Relaxed structures from a DFT study of Al(CH3)3Cl adsorbed on Al-terminated Al3Ta(110)

They can include metastable forms and reference structures, such as a clean host or a free molecule. Learned potentials proposed many of the starting structures, and made any amorphous part.

A slab (Al67C3ClH9Ta18), relaxed in rev-vdW-DF2 with the first 48 atoms held:
98
Lattice="10.8783 0 0 -2.7196 12.8247 0 0 0 27.5" pbc="T T F"
Al 1.36 2.138 6
Al 4.079 2.138 6
Al 6.799 2.138 6
Al 9.518 2.138 6
Al -1.36 6.412 6
Al 1.36 6.412 6
Al 4.079 6.412 6
Al 6.799 6.412 6
Al -1.36 10.687 6
Al 1.36 10.687 6
Al 4.079 10.687 6
Al 6.799 10.687 6
Al 0 0 7.36
Ta 2.72 0 7.36
Al 5.439 0 7.36
Ta 8.159 0 7.36
Ta 0 4.275 7.36
Al 2.72 4.275 7.36
Ta 5.439 4.275 7.36
Al 8.159 4.275 7.36
Al 0 8.55 7.36
Ta 2.72 8.55 7.36
Al 5.439 8.55 7.36
Ta 8.159 8.55 7.36
Al 1.36 2.138 8.72
Al 4.079 2.138 8.72
Al 6.799 2.138 8.72
Al 9.518 2.138 8.72
Al -1.36 6.412 8.72
Al 1.36 6.412 8.72
Al 4.079 6.412 8.72
Al 6.799 6.412 8.72
Al -1.36 10.687 8.72
Al 1.36 10.687 8.72
Al 4.079 10.687 8.72
Al 6.799 10.687 8.72
Ta 0 0 10.079
Al 2.72 0 10.079
Ta 5.439 0 10.079
Al 8.159 0 10.079
Al 0 4.275 10.079
Ta 2.72 4.275 10.079
Al 5.439 4.275 10.079
Ta 8.159 4.275 10.079
Ta 0 8.55 10.079
Al 2.72 8.55 10.079
Ta 5.439 8.55 10.079
Al 8.159 8.55 10.079
Al 1.358 2.133 11.416
Al 4.08 2.14 11.415
Al 6.799 2.142 11.411
Al 9.521 2.135 11.413
Al -1.36 6.415 11.416
Al 1.357 6.41 11.415
Al 4.079 6.409 11.413
Al 6.797 6.415 11.416
Al -1.36 10.684 11.441
Al 1.359 10.689 11.389
Al 4.079 10.689 11.401
Al 6.802 10.684 11.416
Ta 0 4.271 12.796
Ta 5.438 4.276 12.79
Ta 2.717 8.55 12.783
Ta 8.153 8.565 12.781
Ta 0.008 12.809 12.777
Ta 5.438 12.82 12.775
Al 5.443 0.015 12.983
Al 2.719 4.269 13.007
Al 8.158 4.279 13.007
Al -0.008 8.574 13
Al 5.436 8.556 13.007
Al 8.164 12.773 13.039
Al 9.519 2.127 14.047
Al 1.383 10.708 14.011
Al 4.072 10.697 14.026
Al 1.364 2.12 14.059
Al 4.075 2.123 14.054
Al 6.801 2.131 14.05
Al 1.355 6.415 14.053
Al 4.08 6.413 14.053
Al 6.802 6.425 14.054
Al 9.511 6.428 14.056
Al 6.773 10.666 14.115
Al -1.344 10.66 14.208
H 6.821 11.745 15.959
H 7.007 9.949 16.383
H 0.639 0.824 16.502
Cl -0.892 10.394 16.499
C 6.789 10.968 16.754
H 5.77 10.984 17.167
C 0.659 0.61 17.589
Al 8.356 11.535 17.897
H 1.663 0.878 17.954
H -0.058 1.301 18.065
H 8.451 9.573 19.587
C 8.605 10.663 19.64
H -1.262 10.833 20.042
H 7.894 11.055 20.386

A slab (Al67C3ClH9Ta18), relaxed in rev-vdW-DF2 with the first 48 atoms held:
98
Lattice="10.8783 0 0 -2.7196 12.8247 0 0 0 27.5" pbc="T T F"
Al 1.36 2.138 6
Al 4.079 2.138 6
Al 6.799 2.138 6
Al 9.518 2.138 6
Al -1.36 6.412 6
Al 1.36 6.412 6
Al 4.079 6.412 6
Al 6.799 6.412 6
Al -1.36 10.687 6
Al 1.36 10.687 6
Al 4.079 10.687 6
Al 6.799 10.687 6
Al 0 0 7.36
Ta 2.72 0 7.36
Al 5.439 0 7.36
Ta 8.159 0 7.36
Ta 0 4.275 7.36
Al 2.72 4.275 7.36
Ta 5.439 4.275 7.36
Al 8.159 4.275 7.36
Al 0 8.55 7.36
Ta 2.72 8.55 7.36
Al 5.439 8.55 7.36
Ta 8.159 8.55 7.36
Al 1.36 2.138 8.72
Al 4.079 2.138 8.72
Al 6.799 2.138 8.72
Al 9.518 2.138 8.72
Al -1.36 6.412 8.72
Al 1.36 6.412 8.72
Al 4.079 6.412 8.72
Al 6.799 6.412 8.72
Al -1.36 10.687 8.72
Al 1.36 10.687 8.72
Al 4.079 10.687 8.72
Al 6.799 10.687 8.72
Ta 0 0 10.079
Al 2.72 0 10.079
Ta 5.439 0 10.079
Al 8.159 0 10.079
Al 0 4.275 10.079
Ta 2.72 4.275 10.079
Al 5.439 4.275 10.079
Ta 8.159 4.275 10.079
Ta 0 8.55 10.079
Al 2.72 8.55 10.079
Ta 5.439 8.55 10.079
Al 8.159 8.55 10.079
Al 1.361 2.138 11.413
Al 4.079 2.134 11.415
Al 6.801 2.136 11.414
Al 9.518 2.141 11.416
Al -1.359 6.41 11.44
Al 1.358 6.41 11.417
Al 4.079 6.415 11.398
Al 6.8 6.415 11.392
Al -1.358 10.682 11.416
Al 1.357 10.683 11.415
Al 4.08 10.692 11.413
Al 6.798 10.69 11.413
Ta 8.158 0.004 12.792
Ta 0.004 4.289 12.772
Ta 5.442 4.276 12.783
Ta 2.723 8.54 12.785
Ta 8.152 8.536 12.778
Ta 0.001 12.82 12.794
Al 0 0.001 13.013
Al 5.439 0 13.004
Al 2.721 4.281 12.99
Al 8.168 4.301 13.007
Al -0.006 8.496 13.043
Al 5.437 8.565 12.984
Al 1.354 2.151 14.05
Al 4.093 6.421 14.022
Al 6.782 6.431 14.014
Al 4.077 2.14 14.055
Al 6.805 2.143 14.054
Al 9.527 2.156 14.056
Al 1.391 6.384 14.114
Al -1.365 10.67 14.054
Al 1.356 10.676 14.051
Al 4.079 10.682 14.052
Al 6.805 10.676 14.053
Al 9.513 6.389 14.212
H 1.471 5.176 15.952
H 1.17 6.977 16.296
Cl 9.122 6.407 16.52
C 1.482 5.992 16.703
H -0.515 3.191 16.814
H 2.504 6.094 17.094
C -0.428 3.519 17.865
Al -0.024 5.451 17.944
H 0.364 2.906 18.328
H 9.506 3.261 18.371
H -0.109 7.587 19.409
C -0.236 6.507 19.588
H -1.228 6.364 20.045
H 0.51 6.215 20.347

A slab (Al67C3ClH9Ta18), relaxed in rev-vdW-DF2 with the first 48 atoms held:
98
Lattice="10.8783 0 0 -2.7196 12.8247 0 0 0 27.5" pbc="T T F"
Al 1.36 2.138 6
Al 4.079 2.138 6
Al 6.799 2.138 6
Al 9.518 2.138 6
Al -1.36 6.412 6
Al 1.36 6.412 6
Al 4.079 6.412 6
Al 6.799 6.412 6
Al -1.36 10.687 6
Al 1.36 10.687 6
Al 4.079 10.687 6
Al 6.799 10.687 6
Al 0 0 7.36
Ta 2.72 0 7.36
Al 5.439 0 7.36
Ta 8.159 0 7.36
Ta 0 4.275 7.36
Al 2.72 4.275 7.36
Ta 5.439 4.275 7.36
Al 8.159 4.275 7.36
Al 0 8.55 7.36
Ta 2.72 8.55 7.36
Al 5.439 8.55 7.36
Ta 8.159 8.55 7.36
Al 1.36 2.138 8.72
Al 4.079 2.138 8.72
Al 6.799 2.138 8.72
Al 9.518 2.138 8.72
Al -1.36 6.412 8.72
Al 1.36 6.412 8.72
Al 4.079 6.412 8.72
Al 6.799 6.412 8.72
Al -1.36 10.687 8.72
Al 1.36 10.687 8.72
Al 4.079 10.687 8.72
Al 6.799 10.687 8.72
Ta 0 0 10.079
Al 2.72 0 10.079
Ta 5.439 0 10.079
Al 8.159 0 10.079
Al 0 4.275 10.079
Ta 2.72 4.275 10.079
Al 5.439 4.275 10.079
Ta 8.159 4.275 10.079
Ta 0 8.55 10.079
Al 2.72 8.55 10.079
Ta 5.439 8.55 10.079
Al 8.159 8.55 10.079
Al 1.36 2.138 11.405
Al 4.08 2.134 11.427
Al 6.796 2.138 11.405
Al 9.518 2.141 11.412
Al -1.357 6.415 11.413
Al 1.36 6.417 11.417
Al 4.08 6.409 11.415
Al 6.8 6.409 11.414
Al -1.358 10.688 11.399
Al 1.359 10.688 11.447
Al 4.077 10.684 11.4
Al 6.799 10.685 11.41
Ta 8.154 -0.001 12.786
Ta 0.002 4.279 12.792
Ta 5.443 4.262 12.796
Ta 2.728 8.563 12.785
Ta 8.161 8.552 12.789
Ta -0.013 12.819 12.761
Al 10.87 0.003 12.984
Al 2.723 4.263 13.026
Al 8.163 4.278 12.997
Al 5.446 8.542 12.993
Al 0.012 8.587 13.026
Al 2.702 12.803 13.005
Al 1.361 2.114 14.031
Al 6.804 2.139 14.033
Al -1.373 10.717 14.024
Al 4.092 10.671 14.026
Al 4.076 2.11 14.123
Al 9.524 2.135 14.055
Al -1.354 6.419 14.052
Al 1.368 6.426 14.056
Al 4.076 6.42 14.055
Al 6.797 6.407 14.054
Al 6.8 10.69 14.052
Al 1.35 10.704 14.233
H 4.548 0.795 15.912
H -1.674 12.61 16.286
H 3.352 2.034 16.522
Cl 1.453 10.659 16.553
C 4.114 1.285 16.807
C -1.447 12.393 17.345
H 4.926 1.789 17.351
H -1.823 11.381 17.57
Al 0.482 12.574 17.76
H 0.67 0.271 17.948
H 2.249 12.108 19.6
C 1.149 12.163 19.564
H 0.758 11.205 19.942
H 3.562 0.117 20.283

A slab (Al67C3ClH9Ta18), relaxed in rev-vdW-DF2 with the first 48 atoms held:
98
Lattice="10.8783 0 0 -2.7196 12.8247 0 0 0 27.5" pbc="T T F"
Al 1.36 2.138 6
Al 4.079 2.138 6
Al 6.799 2.138 6
Al 9.518 2.138 6
Al -1.36 6.412 6
Al 1.36 6.412 6
Al 4.079 6.412 6
Al 6.799 6.412 6
Al -1.36 10.687 6
Al 1.36 10.687 6
Al 4.079 10.687 6
Al 6.799 10.687 6
Al 0 0 7.36
Ta 2.72 0 7.36
Al 5.439 0 7.36
Ta 8.159 0 7.36
Ta 0 4.275 7.36
Al 2.72 4.275 7.36
Ta 5.439 4.275 7.36
Al 8.159 4.275 7.36
Al 0 8.55 7.36
Ta 2.72 8.55 7.36
Al 5.439 8.55 7.36
Ta 8.159 8.55 7.36
Al 1.36 2.138 8.72
Al 4.079 2.138 8.72
Al 6.799 2.138 8.72
Al 9.518 2.138 8.72
Al -1.36 6.412 8.72
Al 1.36 6.412 8.72
Al 4.079 6.412 8.72
Al 6.799 6.412 8.72
Al -1.36 10.687 8.72
Al 1.36 10.687 8.72
Al 4.079 10.687 8.72
Al 6.799 10.687 8.72
Ta 0 0 10.079
Al 2.72 0 10.079
Ta 5.439 0 10.079
Al 8.159 0 10.079
Al 0 4.275 10.079
Ta 2.72 4.275 10.079
Al 5.439 4.275 10.079
Ta 8.159 4.275 10.079
Ta 0 8.55 10.079
Al 2.72 8.55 10.079
Ta 5.439 8.55 10.079
Al 8.159 8.55 10.079
Al 1.357 2.139 11.404
Al 4.079 2.141 11.412
Al 6.799 2.138 11.405
Al 9.519 2.134 11.427
Al -1.359 6.409 11.415
Al 1.361 6.409 11.414
Al 4.082 6.415 11.413
Al 6.8 6.417 11.417
Al -1.362 10.684 11.4
Al 1.359 10.685 11.41
Al 4.081 10.688 11.399
Al 6.798 10.688 11.448
Ta 2.715 -0.001 12.786
Ta 0.004 4.261 12.796
Ta 5.441 4.279 12.792
Ta 2.722 8.552 12.789
Ta 8.167 8.563 12.786
Ta 5.426 12.82 12.761
Al 5.43 0.003 12.984
Al 2.724 4.278 12.997
Al 8.163 4.263 13.026
Al 0.007 8.542 12.993
Al 5.451 8.588 13.026
Al 8.141 12.803 13.004
Al 1.366 2.14 14.032
Al 6.8 2.114 14.03
Al -1.348 10.672 14.026
Al 4.066 10.717 14.024
Al 4.085 2.135 14.055
Al 9.516 2.111 14.125
Al 1.357 6.407 14.054
Al 4.085 6.419 14.052
Al 6.807 6.426 14.056
Al 9.515 6.42 14.055
Al 1.361 10.69 14.052
Al 6.789 10.706 14.234
H 9.992 0.794 15.894
H 3.778 12.612 16.307
H 8.806 2.047 16.503
Cl 6.886 10.672 16.557
C 9.572 1.301 16.786
H 10.391 1.809 17.316
C 4.009 12.433 17.372
H 3.62 11.435 17.637
Al 5.943 12.602 17.764
H 6.142 0.343 17.953
H 7.736 12.147 19.58
C 6.636 12.209 19.562
H 6.245 11.259 19.961
H 9.067 0.175 20.274

A slab (Al67C3ClH9Ta18), relaxed in rev-vdW-DF2 with the first 48 atoms held:
98
Lattice="10.8783 0 0 -2.7196 12.8247 0 0 0 27.5" pbc="T T F"
Al 1.36 2.138 6
Al 4.079 2.138 6
Al 6.799 2.138 6
Al 9.518 2.138 6
Al -1.36 6.412 6
Al 1.36 6.412 6
Al 4.079 6.412 6
Al 6.799 6.412 6
Al -1.36 10.687 6
Al 1.36 10.687 6
Al 4.079 10.687 6
Al 6.799 10.687 6
Al 0 0 7.36
Ta 2.72 0 7.36
Al 5.439 0 7.36
Ta 8.159 0 7.36
Ta 0 4.275 7.36
Al 2.72 4.275 7.36
Ta 5.439 4.275 7.36
Al 8.159 4.275 7.36
Al 0 8.55 7.36
Ta 2.72 8.55 7.36
Al 5.439 8.55 7.36
Ta 8.159 8.55 7.36
Al 1.36 2.138 8.72
Al 4.079 2.138 8.72
Al 6.799 2.138 8.72
Al 9.518 2.138 8.72
Al -1.36 6.412 8.72
Al 1.36 6.412 8.72
Al 4.079 6.412 8.72
Al 6.799 6.412 8.72
Al -1.36 10.687 8.72
Al 1.36 10.687 8.72
Al 4.079 10.687 8.72
Al 6.799 10.687 8.72
Ta 0 0 10.079
Al 2.72 0 10.079
Ta 5.439 0 10.079
Al 8.159 0 10.079
Al 0 4.275 10.079
Ta 2.72 4.275 10.079
Al 5.439 4.275 10.079
Ta 8.159 4.275 10.079
Ta 0 8.55 10.079
Al 2.72 8.55 10.079
Ta 5.439 8.55 10.079
Al 8.159 8.55 10.079
Al 1.361 2.134 11.415
Al 4.08 2.134 11.414
Al 6.802 2.14 11.413
Al 9.519 2.142 11.417
Al -1.36 6.413 11.447
Al 1.358 6.409 11.4
Al 4.079 6.41 11.409
Al 6.8 6.413 11.399
Al -1.359 10.684 11.427
Al 1.357 10.688 11.406
Al 4.079 10.69 11.412
Al 6.799 10.688 11.405
Ta 8.16 0.004 12.792
Ta 0.009 4.288 12.785
Ta 5.441 4.277 12.789
Ta 2.715 8.549 12.787
Ta 8.146 8.544 12.761
Ta 0.003 12.812 12.796
Al 5.443 0.002 12.998
Al 2.726 4.267 12.993
Al 8.171 4.312 13.025
Al -0.018 8.527 13.006
Al 5.431 8.552 12.984
Al -2.716 12.813 13.026
Al 1.372 6.396 14.026
Al 6.786 6.442 14.024
Al 1.364 10.688 14.035
Al 6.8 10.664 14.031
Al 1.356 2.145 14.055
Al 4.077 2.132 14.054
Al 6.804 2.144 14.052
Al 9.527 2.151 14.056
Al 4.081 6.415 14.052
Al -1.365 10.66 14.121
Al 4.085 10.684 14.055
Al 9.509 6.428 14.232
H -0.902 9.349 15.931
H 6.459 8.335 16.272
H -2.108 10.574 16.542
Cl -1.265 6.375 16.55
C -1.351 9.821 16.828
C 6.687 8.079 17.322
H -0.547 10.32 17.39
H 6.326 7.053 17.506
Al 8.611 8.275 17.757
H 6.07 8.747 17.951
C -1.626 7.848 19.567
H -0.527 7.807 19.625
H 8.866 6.88 19.924
H 8.92 8.612 20.291
